Relaxed structures from a DFT study of these cases:
- the Σ3 (111)[1-10] symmetric tilt grain boundary in bcc Mo; pulled along its normal at 0 K with the lateral lattice held, 30-site bicrystal 4.5 Å across at its narrowest with boundaries 14 Å apart
- a perfect crystal of bcc Mo; pulled normal to (111) at 0 K with the lateral lattice held and no shear, in its smallest cell

They can include metastable forms, forms that only their symmetry keeps from distorting, and reference structures, such as a clean host or a free molecule. Many lattices were held, and may come from another functional. Learned potentials proposed many of the starting structures, and made any amorphous part.

A periodic cell (30 Mo atoms), relaxed in r2SCAN with the lattice held, which leaves a compressive stress of 0.0 GPa along z:
30
Lattice="4.4621 0 0 2.2311 3.8643 0 0 0 27.8502" pbc="T T T"
Mo 3.347 1.934 0.013
Mo 1.057 0.771 1.229
Mo 5.522 3.339 1.925
Mo 3.287 2.062 2.868
Mo 1.059 0.768 3.802
Mo 5.517 3.352 4.695
Mo 3.286 2.063 5.594
Mo 1.056 0.773 6.523
Mo 5.518 3.349 7.427
Mo 3.286 2.063 8.356
Mo 1.055 0.775 9.256
Mo 5.52 3.343 10.148
Mo 3.287 2.062 11.083
Mo 1.061 0.764 12.026
Mo 5.519 3.347 12.72
Mo 3.344 1.932 13.939
Mo 5.633 3.095 15.154
Mo 1.168 0.527 15.851
Mo 3.403 1.804 16.793
Mo 5.631 3.098 17.727
Mo 1.173 0.514 18.62
Mo 3.404 1.803 19.52
Mo 5.634 3.092 20.448
Mo 1.172 0.516 21.353
Mo 3.404 1.802 22.281
Mo 5.636 3.09 23.181
Mo 1.17 0.523 24.073
Mo 3.404 1.804 25.008
Mo 5.629 3.101 25.951
Mo 1.171 0.518 26.646

A periodic cell (30 Mo atoms), relaxed in r2SCAN with the lattice held, which leaves a tensile stress of 8.9 GPa along z:
30
Lattice="4.4621 0 0 2.2311 3.8643 0 0 0 28.6857" pbc="T T T"
Mo 3.344 1.929 0.012
Mo 1.114 0.64 1.268
Mo 5.577 3.216 2.055
Mo 3.345 1.928 2.983
Mo 1.115 0.64 3.93
Mo 5.576 3.216 4.842
Mo 3.346 1.928 5.776
Mo 1.115 0.64 6.715
Mo 5.577 3.217 7.653
Mo 3.346 1.928 8.592
Mo 1.115 0.641 9.526
Mo 5.577 3.217 10.438
Mo 3.346 1.929 11.385
Mo 1.115 0.641 12.312
Mo 5.577 3.217 13.101
Mo 3.344 1.93 14.355
Mo 5.573 3.218 15.61
Mo 1.111 0.642 16.399
Mo 3.342 1.93 17.326
Mo 5.574 3.218 18.274
Mo 1.112 0.642 19.185
Mo 3.343 1.93 20.12
Mo 5.574 3.218 21.058
Mo 1.112 0.642 21.996
Mo 3.343 1.929 22.934
Mo 5.574 3.218 23.869
Mo 1.112 0.641 24.78
Mo 3.344 1.93 25.728
Mo 5.575 3.217 26.655
Mo 1.113 0.641 27.444

A periodic cell (30 Mo atoms), relaxed in r2SCAN with the lattice held, which leaves a tensile stress of 16.6 GPa along z:
30
Lattice="4.4621 0 0 2.2311 3.8643 0 0 0 29.5212" pbc="T T T"
Mo 3.345 1.936 0.012
Mo 1.114 0.649 1.297
Mo 5.576 3.226 2.154
Mo 3.345 1.938 3.097
Mo 1.114 0.65 4.053
Mo 5.576 3.226 4.996
Mo 3.345 1.938 5.953
Mo 1.114 0.65 6.909
Mo 5.576 3.226 7.874
Mo 3.345 1.938 8.831
Mo 1.114 0.65 9.788
Mo 5.576 3.226 10.731
Mo 3.345 1.938 11.686
Mo 1.114 0.649 12.629
Mo 5.576 3.226 13.487
Mo 3.346 1.936 14.771
Mo 5.577 3.222 16.06
Mo 1.115 0.645 16.915
Mo 3.346 1.934 17.858
Mo 5.577 3.222 18.814
Mo 1.115 0.646 19.756
Mo 3.346 1.934 20.713
Mo 5.577 3.222 21.669
Mo 1.115 0.646 22.635
Mo 3.345 1.934 23.591
Mo 5.577 3.222 24.548
Mo 1.114 0.646 25.491
Mo 3.346 1.934 26.446
Mo 5.576 3.222 27.39
Mo 1.115 0.646 28.245

A periodic cell (30 Mo atoms), relaxed in r2SCAN with the lattice held, which leaves a tensile stress of 22.8 GPa along z:
30
Lattice="4.4621 0 0 2.2311 3.8643 0 0 0 30.3567" pbc="T T T"
Mo 3.349 1.938 0.009
Mo 1.117 0.651 1.329
Mo 5.579 3.228 2.24
Mo 3.348 1.939 3.217
Mo 1.117 0.651 4.176
Mo 5.579 3.227 5.157
Mo 3.348 1.939 6.126
Mo 1.117 0.65 7.11
Mo 5.579 3.226 8.09
Mo 3.348 1.939 9.074
Mo 1.117 0.65 10.042
Mo 5.579 3.227 11.023
Mo 3.348 1.938 11.983
Mo 1.117 0.651 12.959
Mo 5.579 3.227 13.872
Mo 3.348 1.938 15.188
Mo 5.58 3.225 16.506
Mo 1.117 0.649 17.418
Mo 3.349 1.937 18.394
Mo 5.579 3.226 19.354
Mo 1.117 0.649 20.334
Mo 3.349 1.937 21.303
Mo 5.579 3.225 22.287
Mo 1.117 0.649 23.268
Mo 3.348 1.936 24.251
Mo 5.579 3.225 25.22
Mo 1.117 0.649 26.2
Mo 3.348 1.937 27.161
Mo 5.579 3.225 28.136
Mo 1.118 0.649 29.051

A periodic cell (30 Mo atoms), relaxed in r2SCAN with the lattice held, which leaves a tensile stress of 27.9 GPa along z:
30
Lattice="4.4621 0 0 2.2311 3.8643 0 0 0 31.1922" pbc="T T T"
Mo 3.349 1.936 0.007
Mo 1.119 0.648 1.357
Mo 5.581 3.224 2.326
Mo 3.35 1.936 3.329
Mo 1.119 0.648 4.303
Mo 5.581 3.225 5.312
Mo 3.35 1.936 6.296
Mo 1.119 0.648 7.308
Mo 5.581 3.224 8.303
Mo 3.35 1.937 9.316
Mo 1.118 0.648 10.3
Mo 5.581 3.224 11.309
Mo 3.35 1.937 12.283
Mo 1.119 0.649 13.285
Mo 5.581 3.224 14.254
Mo 3.351 1.935 15.604
Mo 5.582 3.224 16.952
Mo 1.12 0.648 17.922
Mo 3.351 1.936 18.924
Mo 5.582 3.224 19.899
Mo 1.12 0.647 20.907
Mo 3.351 1.935 21.892
Mo 5.582 3.223 22.904
Mo 1.12 0.647 23.899
Mo 3.35 1.935 24.911
Mo 5.581 3.223 25.896
Mo 1.119 0.647 26.904
Mo 3.35 1.935 27.879
Mo 5.581 3.223 28.881
Mo 1.119 0.648 29.851

A periodic cell (30 Mo atoms), relaxed in r2SCAN with the lattice held, which leaves a tensile stress of 32.0 GPa along z:
30
Lattice="4.4621 0 0 2.2311 3.8643 0 0 0 32.0277" pbc="T T T"
Mo 3.345 1.932 0.003
Mo 1.117 0.646 1.383
Mo 5.58 3.222 2.407
Mo 3.348 1.934 3.432
Mo 1.117 0.646 4.424
Mo 5.579 3.221 5.457
Mo 3.349 1.934 6.462
Mo 1.118 0.645 7.502
Mo 5.58 3.222 8.518
Mo 3.348 1.934 9.557
Mo 1.118 0.646 10.562
Mo 5.58 3.222 11.596
Mo 3.349 1.934 12.588
Mo 1.117 0.645 13.613
Mo 5.58 3.222 14.638
Mo 3.352 1.935 16.016
Mo 5.582 3.223 17.397
Mo 1.118 0.645 18.42
Mo 3.35 1.934 19.445
Mo 5.581 3.221 20.438
Mo 1.119 0.646 21.472
Mo 3.35 1.934 22.476
Mo 5.58 3.222 23.516
Mo 1.119 0.645 24.532
Mo 3.349 1.934 25.572
Mo 5.58 3.222 26.577
Mo 1.118 0.646 27.61
Mo 3.349 1.934 28.603
Mo 5.581 3.222 29.628
Mo 1.117 0.646 30.652

A periodic cell (30 Mo atoms), relaxed in r2SCAN with the lattice held, which leaves a tensile stress of 35.2 GPa along z:
30
Lattice="4.4621 0 0 2.2311 3.8643 0 0 0 32.8632" pbc="T T T"
Mo 3.346 1.928 0.006
Mo 1.118 0.642 1.414
Mo 5.581 3.219 2.486
Mo 3.349 1.93 3.534
Mo 1.118 0.642 4.546
Mo 5.58 3.218 5.606
Mo 3.349 1.93 6.631
Mo 1.118 0.642 7.702
Mo 5.58 3.218 8.739
Mo 3.349 1.931 9.81
Mo 1.118 0.643 10.835
Mo 5.58 3.219 11.895
Mo 3.349 1.931 12.907
Mo 1.118 0.643 13.955
Mo 5.58 3.219 15.028
Mo 3.345 1.932 16.435
Mo 5.581 3.219 17.846
Mo 1.118 0.643 18.918
Mo 3.35 1.931 19.965
Mo 5.58 3.219 20.978
Mo 1.119 0.643 22.037
Mo 3.349 1.931 23.063
Mo 5.581 3.219 24.133
Mo 1.119 0.643 25.171
Mo 3.35 1.931 26.24
Mo 5.581 3.219 27.266
Mo 1.118 0.643 28.326
Mo 3.35 1.931 29.338
Mo 5.58 3.219 30.386
Mo 1.119 0.642 31.459

A periodic cell (30 Mo atoms), relaxed in r2SCAN with the lattice held, which leaves a tensile stress of 37.7 GPa along z:
30
Lattice="4.4621 0 0 2.2311 3.8643 0 0 0 33.6987" pbc="T T T"
Mo 3.35 1.921 0.003
Mo 1.12 0.641 1.446
Mo 5.581 3.22 2.571
Mo 3.349 1.931 3.644
Mo 1.119 0.643 4.683
Mo 5.58 3.22 5.765
Mo 3.349 1.931 6.809
Mo 1.117 0.644 7.902
Mo 5.58 3.22 8.958
Mo 3.347 1.932 10.051
Mo 1.117 0.644 11.096
Mo 5.579 3.22 12.177
Mo 3.348 1.932 13.218
Mo 1.116 0.642 14.289
Mo 5.579 3.22 15.417
Mo 3.349 1.934 16.839
Mo 5.58 3.22 18.299
Mo 1.118 0.643 19.419
Mo 3.35 1.931 20.494
Mo 5.581 3.219 21.528
Mo 1.119 0.643 22.614
Mo 3.35 1.931 23.655
Mo 5.582 3.219 24.751
Mo 1.12 0.642 25.805
Mo 3.352 1.93 26.901
Mo 5.583 3.218 27.942
Mo 1.121 0.642 29.026
Mo 3.351 1.93 30.063
Mo 5.582 3.219 31.137
Mo 1.121 0.642 32.261

A periodic cell (30 Mo atoms), relaxed in r2SCAN with the lattice held, which leaves a tensile stress of 38.2 GPa along z:
30
Lattice="4.4621 0 0 2.2311 3.8643 0 0 0 33.9076" pbc="T T T"
Mo 3.333 1.913 -0.002
Mo 1.119 0.642 1.463
Mo 5.583 3.22 2.599
Mo 3.351 1.931 3.679
Mo 1.119 0.641 4.723
Mo 5.582 3.219 5.814
Mo 3.351 1.93 6.86
Mo 1.12 0.643 7.96
Mo 5.582 3.218 9.018
Mo 3.351 1.93 10.116
Mo 1.12 0.642 11.165
Mo 5.582 3.218 12.25
Mo 3.35 1.93 13.299
Mo 1.119 0.642 14.377
Mo 5.581 3.218 15.519
Mo 3.349 1.934 16.939
Mo 5.579 3.216 18.42
Mo 1.118 0.639 19.553
Mo 3.348 1.928 20.635
Mo 5.58 3.216 21.676
Mo 1.117 0.64 22.769
Mo 3.348 1.927 23.813
Mo 5.579 3.216 24.915
Mo 1.118 0.639 25.972
Mo 3.348 1.927 27.072
Mo 5.579 3.215 28.118
Mo 1.117 0.639 29.207
Mo 3.349 1.928 30.253
Mo 5.581 3.217 31.332
Mo 1.118 0.64 32.47

A periodic cell (30 Mo atoms), relaxed in PBEsol with the lattice held, which leaves a compressive stress of 0.4 GPa along z:
30
Lattice="4.4291 0 0 2.2146 3.8357 0 0 0 27.6444" pbc="T T T"
Mo 3.319 1.916 0.003
Mo 1.104 0.636 1.22
Mo 5.533 3.193 1.9
Mo 3.319 1.914 2.838
Mo 1.104 0.636 3.769
Mo 5.533 3.193 4.651
Mo 3.319 1.914 5.545
Mo 1.104 0.636 6.467
Mo 5.533 3.193 7.362
Mo 3.318 1.914 8.284
Mo 1.104 0.636 9.178
Mo 5.533 3.193 10.06
Mo 3.318 1.914 10.99
Mo 1.104 0.636 11.929
Mo 5.533 3.193 12.608
Mo 3.318 1.916 13.826
Mo 5.533 3.196 15.042
Mo 1.104 0.639 15.722
Mo 3.319 1.918 16.661
Mo 5.533 3.196 17.591
Mo 1.104 0.639 18.473
Mo 3.319 1.917 19.367
Mo 5.533 3.196 20.289
Mo 1.104 0.639 21.184
Mo 3.319 1.917 22.106
Mo 5.533 3.196 23
Mo 1.104 0.638 23.882
Mo 3.319 1.917 24.812
Mo 5.533 3.195 25.751
Mo 1.105 0.638 26.431

A periodic cell (30 Mo atoms), relaxed in PBEsol with the lattice held, which leaves a tensile stress of 9.6 GPa along z:
30
Lattice="4.4291 0 0 2.2146 3.8357 0 0 0 28.4737" pbc="T T T"
Mo 3.309 1.915 0.005
Mo 1.095 0.637 1.25
Mo 5.524 3.194 2.01
Mo 3.309 1.916 2.948
Mo 1.095 0.638 3.887
Mo 5.524 3.195 4.799
Mo 3.31 1.917 5.724
Mo 1.095 0.639 6.657
Mo 5.525 3.197 7.587
Mo 3.31 1.918 8.521
Mo 1.096 0.64 9.445
Mo 5.525 3.198 10.358
Mo 3.311 1.919 11.297
Mo 1.097 0.641 12.235
Mo 5.526 3.198 12.994
Mo 3.313 1.919 14.241
Mo 5.528 3.197 15.487
Mo 1.099 0.64 16.247
Mo 3.313 1.918 17.185
Mo 5.528 3.196 18.124
Mo 1.098 0.639 19.036
Mo 3.313 1.917 19.961
Mo 5.527 3.195 20.894
Mo 1.097 0.638 21.825
Mo 3.311 1.916 22.758
Mo 5.525 3.194 23.683
Mo 1.095 0.637 24.595
Mo 3.309 1.916 25.534
Mo 5.523 3.194 26.472
Mo 1.094 0.637 27.231

A periodic cell (30 Mo atoms), relaxed in PBEsol with the lattice held, which leaves a tensile stress of 17.5 GPa along z:
30
Lattice="4.4291 0 0 2.2146 3.8357 0 0 0 29.303" pbc="T T T"
Mo 3.31 1.917 0.006
Mo 1.095 0.638 1.285
Mo 5.524 3.195 2.117
Mo 3.31 1.916 3.064
Mo 1.095 0.638 4.012
Mo 5.524 3.195 4.952
Mo 3.309 1.916 5.902
Mo 1.095 0.637 6.852
Mo 5.524 3.194 7.812
Mo 3.309 1.916 8.761
Mo 1.094 0.637 9.711
Mo 5.524 3.194 10.651
Mo 3.309 1.915 11.6
Mo 1.094 0.637 12.547
Mo 5.524 3.194 13.379
Mo 3.31 1.916 14.658
Mo 5.526 3.195 15.937
Mo 1.097 0.638 16.768
Mo 3.311 1.916 17.716
Mo 5.526 3.195 18.664
Mo 1.096 0.638 19.604
Mo 3.312 1.917 20.554
Mo 5.525 3.195 21.504
Mo 1.097 0.638 22.463
Mo 3.311 1.917 23.413
Mo 5.526 3.196 24.363
Mo 1.096 0.638 25.303
Mo 3.311 1.917 26.251
Mo 5.526 3.196 27.199
Mo 1.096 0.638 28.03

A periodic cell (30 Mo atoms), relaxed in PBEsol with the lattice held, which leaves a tensile stress of 23.9 GPa along z:
30
Lattice="4.4291 0 0 2.2146 3.8357 0 0 0 30.1324" pbc="T T T"
Mo 3.308 1.913 -0.001
Mo 1.094 0.634 1.313
Mo 5.523 3.191 2.203
Mo 3.309 1.912 3.174
Mo 1.094 0.634 4.133
Mo 5.524 3.191 5.103
Mo 3.309 1.912 6.07
Mo 1.094 0.634 7.044
Mo 5.523 3.191 8.023
Mo 3.309 1.913 8.998
Mo 1.094 0.634 9.964
Mo 5.523 3.191 10.935
Mo 3.309 1.913 11.893
Mo 1.094 0.634 12.864
Mo 5.523 3.192 13.755
Mo 3.308 1.913 15.066
Mo 5.522 3.193 16.379
Mo 1.093 0.636 17.269
Mo 3.308 1.915 18.24
Mo 5.522 3.193 19.199
Mo 1.093 0.636 20.169
Mo 3.307 1.914 21.136
Mo 5.522 3.193 22.11
Mo 1.093 0.635 23.089
Mo 3.308 1.914 24.064
Mo 5.523 3.192 25.031
Mo 1.093 0.635 26
Mo 3.308 1.914 26.959
Mo 5.523 3.193 27.93
Mo 1.094 0.635 28.821

A periodic cell (30 Mo atoms), relaxed in PBEsol with the lattice held, which leaves a tensile stress of 29.1 GPa along z:
30
Lattice="4.4291 0 0 2.2146 3.8357 0 0 0 30.9617" pbc="T T T"
Mo 1.096 0.636 1.341
Mo 5.526 3.193 2.289
Mo 3.311 1.914 3.284
Mo 1.097 0.636 4.256
Mo 5.526 3.193 5.253
Mo 3.311 1.914 6.235
Mo 1.097 0.635 7.239
Mo 5.526 3.192 8.234
Mo 3.311 1.914 9.237
Mo 1.097 0.635 10.219
Mo 5.526 3.192 11.216
Mo 3.311 1.914 12.189
Mo 1.097 0.635 13.184
Mo 5.526 3.193 14.132
Mo 3.311 1.915 15.476
Mo 5.526 3.195 16.822
Mo 1.097 0.638 17.77
Mo 3.312 1.917 18.765
Mo 5.526 3.196 19.737
Mo 1.097 0.638 20.734
Mo 3.312 1.917 21.716
Mo 5.527 3.196 22.72
Mo 1.098 0.639 23.714
Mo 3.312 1.917 24.718
Mo 5.526 3.196 25.7
Mo 1.097 0.638 26.698
Mo 3.311 1.917 27.67
Mo 5.526 3.195 28.665
Mo 1.097 0.638 29.613
Mo 3.311 1.915 30.957

A periodic cell (30 Mo atoms), relaxed in PBEsol with the lattice held, which leaves a tensile stress of 33.3 GPa along z:
30
Lattice="4.4291 0 0 2.2146 3.8357 0 0 0 31.791" pbc="T T T"
Mo 1.099 0.632 1.369
Mo 5.527 3.19 2.373
Mo 3.313 1.911 3.39
Mo 1.098 0.633 4.379
Mo 5.528 3.19 5.401
Mo 3.313 1.911 6.4
Mo 1.098 0.633 7.432
Mo 5.528 3.19 8.445
Mo 3.312 1.912 9.477
Mo 1.098 0.633 10.477
Mo 5.527 3.19 11.499
Mo 3.312 1.912 12.487
Mo 1.097 0.633 13.504
Mo 5.527 3.19 14.509
Mo 3.315 1.909 15.885
Mo 5.527 3.188 17.264
Mo 1.097 0.632 18.268
Mo 3.312 1.91 19.285
Mo 5.527 3.188 20.274
Mo 1.098 0.631 21.296
Mo 3.312 1.91 22.295
Mo 5.527 3.189 23.328
Mo 1.098 0.631 24.34
Mo 3.313 1.91 25.372
Mo 5.528 3.189 26.372
Mo 1.099 0.632 27.394
Mo 3.313 1.91 28.383
Mo 5.527 3.188 29.4
Mo 1.099 0.632 30.405
Mo 3.315 1.911 31.78

A periodic cell (30 Mo atoms), relaxed in PBEsol with the lattice held, which leaves a tensile stress of 36.5 GPa along z:
30
Lattice="4.4291 0 0 2.2146 3.8357 0 0 0 32.6204" pbc="T T T"
Mo 1.095 0.629 1.399
Mo 5.524 3.187 2.458
Mo 3.309 1.908 3.494
Mo 1.094 0.63 4.506
Mo 5.524 3.186 5.551
Mo 3.31 1.908 6.57
Mo 1.096 0.629 7.63
Mo 5.524 3.186 8.661
Mo 3.31 1.908 9.722
Mo 1.095 0.63 10.741
Mo 5.525 3.186 11.786
Mo 3.31 1.908 12.797
Mo 1.095 0.629 13.834
Mo 5.525 3.187 14.892
Mo 3.31 1.906 16.3
Mo 5.524 3.186 17.708
Mo 1.096 0.63 18.765
Mo 3.31 1.907 19.803
Mo 5.525 3.186 20.813
Mo 1.096 0.629 21.86
Mo 3.31 1.908 22.878
Mo 5.525 3.186 23.94
Mo 1.095 0.629 24.97
Mo 3.311 1.907 26.032
Mo 5.525 3.186 27.05
Mo 1.096 0.629 28.097
Mo 3.31 1.908 29.107
Mo 5.525 3.186 30.145
Mo 1.096 0.629 31.202
Mo 3.309 1.909 32.616

A periodic cell (30 Mo atoms), relaxed in PBEsol with the lattice held, which leaves a tensile stress of 38.8 GPa along z:
30
Lattice="4.4291 0 0 2.2146 3.8357 0 0 0 33.4497" pbc="T T T"
Mo 1.09 0.627 1.429
Mo 5.521 3.183 2.539
Mo 3.306 1.905 3.603
Mo 1.091 0.627 4.642
Mo 5.521 3.184 5.713
Mo 3.307 1.905 6.748
Mo 1.092 0.626 7.831
Mo 5.522 3.183 8.874
Mo 3.308 1.905 9.956
Mo 1.094 0.626 10.993
Mo 5.523 3.184 12.062
Mo 3.309 1.905 13.103
Mo 1.093 0.626 14.164
Mo 5.524 3.184 15.277
Mo 3.314 1.915 16.693
Mo 5.523 3.184 18.157
Mo 1.091 0.626 19.264
Mo 3.307 1.905 20.329
Mo 5.521 3.184 21.364
Mo 1.092 0.627 22.44
Mo 3.307 1.905 23.472
Mo 5.521 3.184 24.559
Mo 1.092 0.627 25.6
Mo 3.306 1.905 26.686
Mo 5.52 3.185 27.719
Mo 1.091 0.627 28.792
Mo 3.306 1.906 29.829
Mo 5.521 3.183 30.892
Mo 1.09 0.628 32.001
Mo 3.297 1.912 33.44

A periodic cell (30 Mo atoms), relaxed in PBEsol with the lattice held, which leaves a tensile stress of 39.7 GPa along z:
30
Lattice="4.4291 0 0 2.2146 3.8357 0 0 0 33.8644" pbc="T T T"
Mo 1.097 0.625 1.442
Mo 5.525 3.182 2.579
Mo 3.312 1.904 3.658
Mo 1.097 0.625 4.711
Mo 5.526 3.182 5.797
Mo 3.311 1.904 6.836
Mo 1.097 0.625 7.929
Mo 5.526 3.182 8.975
Mo 3.311 1.904 10.068
Mo 1.097 0.624 11.108
Mo 5.525 3.182 12.193
Mo 3.311 1.902 13.247
Mo 1.095 0.625 14.325
Mo 5.525 3.181 15.463
Mo 3.31 1.897 16.905
Mo 5.523 3.181 18.374
Mo 1.093 0.625 19.51
Mo 3.308 1.903 20.59
Mo 5.523 3.182 21.642
Mo 1.094 0.624 22.729
Mo 3.308 1.903 23.768
Mo 5.523 3.182 24.861
Mo 1.094 0.625 25.907
Mo 3.309 1.903 27.001
Mo 5.523 3.181 28.04
Mo 1.094 0.624 29.125
Mo 3.309 1.903 30.179
Mo 5.523 3.182 31.258
Mo 1.096 0.624 32.396
Mo 3.313 1.905 33.847

A periodic cell (30 Mo atoms), relaxed in RPBE with the lattice held, which leaves a compressive stress of 0.6 GPa along z:
30
Lattice="4.4933 0 0 2.2466 3.8913 0 0 0 28.0449" pbc="T T T"
Mo 3.366 1.941 0.008
Mo 1.12 0.645 1.243
Mo 5.614 3.239 1.942
Mo 3.367 1.942 2.888
Mo 1.12 0.645 3.83
Mo 5.614 3.239 4.725
Mo 3.367 1.942 5.63
Mo 1.12 0.645 6.566
Mo 5.614 3.239 7.473
Mo 3.367 1.942 8.409
Mo 1.12 0.644 9.314
Mo 5.614 3.238 10.209
Mo 3.367 1.941 11.152
Mo 1.121 0.644 12.097
Mo 5.614 3.238 12.796
Mo 3.367 1.941 14.032
Mo 5.613 3.238 15.265
Mo 1.12 0.644 15.964
Mo 3.367 1.941 16.911
Mo 5.614 3.238 17.853
Mo 1.12 0.644 18.748
Mo 3.367 1.941 19.653
Mo 5.613 3.238 20.589
Mo 1.12 0.644 21.496
Mo 3.367 1.941 22.432
Mo 5.613 3.238 23.337
Mo 1.12 0.644 24.232
Mo 3.367 1.941 25.174
Mo 5.613 3.238 26.121
Mo 1.12 0.644 26.819

A periodic cell (30 Mo atoms), relaxed in RPBE with the lattice held, which leaves a tensile stress of 8.2 GPa along z:
30
Lattice="4.4933 0 0 2.2466 3.8913 0 0 0 28.8862" pbc="T T T"
Mo 3.363 1.941 0.008
Mo 1.118 0.647 1.273
Mo 5.612 3.241 2.06
Mo 3.365 1.944 2.999
Mo 1.119 0.647 3.953
Mo 5.613 3.242 4.872
Mo 3.366 1.944 5.812
Mo 1.12 0.647 6.756
Mo 5.614 3.241 7.702
Mo 3.368 1.943 8.647
Mo 1.122 0.646 9.586
Mo 5.615 3.24 10.506
Mo 3.369 1.943 11.459
Mo 1.122 0.645 12.399
Mo 5.615 3.24 13.185
Mo 3.368 1.939 14.45
Mo 5.614 3.233 15.717
Mo 1.121 0.639 16.503
Mo 3.367 1.935 17.442
Mo 5.613 3.233 18.396
Mo 1.12 0.638 19.316
Mo 3.365 1.935 20.255
Mo 5.612 3.232 21.2
Mo 1.118 0.639 22.145
Mo 3.364 1.936 23.09
Mo 5.611 3.234 24.03
Mo 1.117 0.64 24.949
Mo 3.363 1.937 25.903
Mo 5.61 3.235 26.842
Mo 1.116 0.641 27.628

A periodic cell (30 Mo atoms), relaxed in RPBE with the lattice held, which leaves a tensile stress of 15.3 GPa along z:
30
Lattice="4.4933 0 0 2.2466 3.8913 0 0 0 29.7276" pbc="T T T"
Mo 3.368 1.934 0.002
Mo 1.123 0.637 1.301
Mo 5.617 3.232 2.157
Mo 3.371 1.934 3.11
Mo 1.125 0.637 4.073
Mo 5.618 3.231 5.022
Mo 3.372 1.934 5.986
Mo 1.125 0.637 6.948
Mo 5.619 3.231 7.923
Mo 3.372 1.934 8.884
Mo 1.126 0.636 9.848
Mo 5.618 3.231 10.797
Mo 3.373 1.933 11.76
Mo 1.125 0.636 12.713
Mo 5.619 3.23 13.569
Mo 3.368 1.934 14.867
Mo 5.611 3.233 16.165
Mo 1.118 0.638 17.021
Mo 3.364 1.936 17.974
Mo 5.611 3.233 18.937
Mo 1.118 0.639 19.886
Mo 3.364 1.935 20.85
Mo 5.611 3.233 21.811
Mo 1.118 0.638 22.786
Mo 3.365 1.935 23.748
Mo 5.612 3.233 24.712
Mo 1.119 0.638 25.661
Mo 3.365 1.935 26.624
Mo 5.612 3.233 27.576
Mo 1.119 0.638 28.433

A periodic cell (30 Mo atoms), relaxed in RPBE with the lattice held, which leaves a tensile stress of 21.0 GPa along z:
30
Lattice="4.4933 0 0 2.2466 3.8913 0 0 0 30.5689" pbc="T T T"
Mo 3.365 1.934 0.005
Mo 1.12 0.637 1.334
Mo 5.614 3.232 2.25
Mo 3.367 1.934 3.23
Mo 1.12 0.638 4.202
Mo 5.614 3.232 5.183
Mo 3.367 1.934 6.163
Mo 1.12 0.638 7.15
Mo 5.614 3.232 8.143
Mo 3.367 1.935 9.131
Mo 1.121 0.638 10.111
Mo 5.614 3.232 11.092
Mo 3.367 1.935 12.063
Mo 1.121 0.639 13.044
Mo 5.614 3.232 13.959
Mo 3.366 1.935 15.29
Mo 5.611 3.232 16.618
Mo 1.118 0.638 17.535
Mo 3.365 1.935 18.515
Mo 5.611 3.232 19.486
Mo 1.118 0.638 20.467
Mo 3.365 1.935 21.447
Mo 5.612 3.232 22.434
Mo 1.118 0.637 23.428
Mo 3.365 1.934 24.415
Mo 5.611 3.231 25.395
Mo 1.118 0.637 26.376
Mo 3.365 1.934 27.348
Mo 5.612 3.231 28.328
Mo 1.117 0.638 29.243

A periodic cell (30 Mo atoms), relaxed in RPBE with the lattice held, which leaves a tensile stress of 25.5 GPa along z:
30
Lattice="4.4933 0 0 2.2466 3.8913 0 0 0 31.4103" pbc="T T T"
Mo 3.364 1.942 -0.001
Mo 1.119 0.644 1.363
Mo 5.612 3.238 2.335
Mo 3.366 1.941 3.343
Mo 1.119 0.643 4.326
Mo 5.612 3.237 5.337
Mo 3.366 1.94 6.331
Mo 1.119 0.642 7.349
Mo 5.612 3.237 8.356
Mo 3.365 1.939 9.374
Mo 1.118 0.642 10.368
Mo 5.611 3.236 11.378
Mo 3.364 1.938 12.362
Mo 1.118 0.641 13.37
Mo 5.611 3.236 14.343
Mo 3.362 1.94 15.705
Mo 5.608 3.237 17.069
Mo 1.115 0.643 18.041
Mo 3.361 1.94 19.048
Mo 5.607 3.237 20.032
Mo 1.114 0.643 21.043
Mo 3.36 1.941 22.037
Mo 5.608 3.238 23.055
Mo 1.114 0.644 24.062
Mo 3.361 1.941 25.08
Mo 5.608 3.238 26.074
Mo 1.115 0.644 27.084
Mo 3.361 1.941 28.068
Mo 5.608 3.238 29.076
Mo 1.115 0.644 30.049

A periodic cell (30 Mo atoms), relaxed in RPBE with the lattice held, which leaves a tensile stress of 29.3 GPa along z:
30
Lattice="4.4933 0 0 2.2466 3.8913 0 0 0 32.2516" pbc="T T T"
Mo 3.362 1.937 -0.003
Mo 1.114 0.641 1.396
Mo 5.605 3.235 2.423
Mo 3.36 1.938 3.455
Mo 1.114 0.641 4.455
Mo 5.607 3.235 5.492
Mo 3.36 1.939 6.503
Mo 1.113 0.642 7.55
Mo 5.607 3.236 8.575
Mo 3.36 1.939 9.622
Mo 1.113 0.642 10.633
Mo 5.607 3.236 11.67
Mo 3.36 1.939 12.67
Mo 1.113 0.643 13.702
Mo 5.606 3.236 14.73
Mo 3.361 1.936 16.127
Mo 5.606 3.234 17.52
Mo 1.112 0.64 18.55
Mo 3.359 1.937 19.581
Mo 5.605 3.234 20.582
Mo 1.112 0.64 21.618
Mo 3.358 1.937 22.63
Mo 5.605 3.234 23.676
Mo 1.111 0.64 24.701
Mo 3.358 1.936 25.747
Mo 5.605 3.234 26.759
Mo 1.111 0.639 27.794
Mo 3.358 1.937 28.797
Mo 5.604 3.234 29.826
Mo 1.111 0.64 30.858

A periodic cell (30 Mo atoms), relaxed in RPBE with the lattice held, which leaves a tensile stress of 32.1 GPa along z:
30
Lattice="4.4933 0 0 2.2466 3.8913 0 0 0 33.093" pbc="T T T"
Mo 3.371 1.936 0.002
Mo 1.119 0.647 1.424
Mo 5.613 3.242 2.508
Mo 3.367 1.945 3.561
Mo 1.121 0.648 4.584
Mo 5.614 3.242 5.644
Mo 3.368 1.946 6.676
Mo 1.12 0.648 7.75
Mo 5.615 3.242 8.794
Mo 3.367 1.945 9.87
Mo 1.12 0.649 10.901
Mo 5.614 3.242 11.961
Mo 3.368 1.945 12.984
Mo 1.12 0.647 14.036
Mo 5.614 3.241 15.119
Mo 3.369 1.948 16.545
Mo 5.613 3.241 17.97
Mo 1.119 0.646 19.054
Mo 3.366 1.943 20.107
Mo 5.613 3.24 21.13
Mo 1.119 0.646 22.191
Mo 3.366 1.943 23.221
Mo 5.612 3.24 24.296
Mo 1.12 0.646 25.34
Mo 3.366 1.943 26.416
Mo 5.613 3.24 27.445
Mo 1.12 0.646 28.507
Mo 3.367 1.943 29.529
Mo 5.612 3.241 30.583
Mo 1.121 0.646 31.665
